Relaxed crystal structures

GaAl3Te6 (P-1), relaxed in r2SCAN:
{"group": "P-1", "cell": {"a": 7.241, "b": 13.101, "c": 7.375, "alpha": 89.96, "beta": 90.98, "gamma": 89.98}, "sites": [["Al", "2i", 0.8219, 0.015, 0.1325], ["Ga", "2i", 0.3322, 0.1726, 0.1125], ["Al", "2i", 0.8322, 0.3297, 0.1131], ["Al", "2i", 0.3209, 0.4872, 0.1324], ["Te", "2i", 0.8359, 0.6742, 0.7187], ["Te", "2i", 0.335, 0.8237, 0.7189], ["Te", "2i", 0.8228, 0.0004, 0.77], ["Te", "2i", 0.3251, 0.1544, 0.7668], ["Te", "2i", 0.8263, 0.3439, 0.7675], ["Te", "2i", 0.3234, 0.4981, 0.7699]]}

GaAl3Te6 (P1), relaxed in r2SCAN:
{"group": "P1", "cell": {"a": 7.383, "b": 7.389, "c": 8.043, "alpha": 116.15, "beta": 116.08, "gamma": 59.68}, "sites": [["Ga", "1a", 0.25, 0.417, 0], ["Al", "1a", 0.5592, 0.7862, 0.0074], ["Al", "1a", 0.3781, 0.29, 0.4995], ["Al", "1a", 0.7463, 0.5982, 0.5081], ["Te", "1a", 0.0191, 0.2351, 0.3614], ["Te", "1a", 0.349, 0.592, 0.3843], ["Te", "1a", 0.7017, 0.9116, 0.392], ["Te", "1a", 0.1957, 0.0567, 0.8578], ["Te", "1a", 0.5512, 0.3902, 0.8832], ["Te", "1a", 0.8723, 0.7431, 0.8925]]}

LaAgGaTaO6 (P21), relaxed in r2SCAN:
{"group": "P2_1", "cell": {"a": 5.517, "b": 5.514, "c": 7.864, "beta": 90.18}, "sites": [["La", "2a", 0.7532, 0.017, -0.0002], ["Ag", "2a", 0.7627, 1.0065, 0.499], ["Ga", "2a", 0.7454, 0.5092, 0.7473], ["Ta", "2a", 0.2513, 0.0088, 0.7288], ["O", "2a", 0.8101, 0.5048, 0.0017], ["O", "2a", 0.6776, 0.5138, 0.5062], ["O", "2a", 0.4898, 0.2643, 0.7973], ["O", "2a", 0.4939, 0.267, 0.2022], ["O", "2a", 0.0131, 0.744, 0.733], ["O", "2a", 0.0133, 0.7444, 0.2669]]}

Ba3SrGa2Sb2O12 (Pn-3m), relaxed in r2SCAN:
{"group": "Pn-3m", "origin": 2, "cell": {"a": 8.013}, "sites": [["Sr", "2a", 0.25, 0.25, 0.25], ["Ba", "6d", 0.25, 0.75, 0.75], ["Ga", "4b", 0, 0, 0], ["Sb", "4c", 0.5, 0.5, 0.5], ["O", "24k", 0.0026, 0.0026, 0.251]]}

Ba3SrGa2Sb2O12 (P63mc), relaxed in r2SCAN:
{"group": "P6_3mc", "cell": {"a": 5.712, "c": 18.709}, "sites": [["Sr", "2a", 0, 0, -0.0001], ["Ba", "2b", "1/3", "2/3", 0.1344], ["Ba", "2b", "1/3", "2/3", 0.7505], ["Ba", "2b", "1/3", "2/3", 0.3709], ["Sb", "2b", "1/3", "2/3", 0.5589], ["Ga", "2a", 0, 0, 0.1757], ["Sb", "2a", 0, 0, 0.3207], ["Ga", "2b", "1/3", "2/3", 0.942], ["O", "6c", 0.5008, 0.4992, 0], ["O", "6c", 0.8322, 0.1678, 0.1204], ["O", "6c", 0.1524, 0.8476, 0.2504], ["O", "6c", 0.8342, 0.1658, 0.3796]]}

Ba3SrGa2Sb2O12 (R3m), relaxed in r2SCAN:
{"group": "R3m", "cell": {"a": 5.744, "c": 28.677}, "sites": [["Ba", "3a", 0, 0, 0.128], ["Ba", "3a", 0, 0, 0.8689], ["Sr", "3a", 0, 0, 0.2823], ["Ba", "3a", 0, 0, 0.7113], ["Ga", "3a", 0, 0, -0.0022], ["Ga", "3a", 0, 0, 0.4982], ["Sb", "3a", 0, 0, 0.406], ["Sb", "3a", 0, 0, 0.59], ["O", "9b", 0.1521, 0.8479, 0.4532], ["O", "9b", 0.8466, 0.1534, 0.5436], ["O", "9b", 0.1688, 0.8312, 0.6249], ["O", "9b", 0.8329, 0.1671, 0.3701]]}
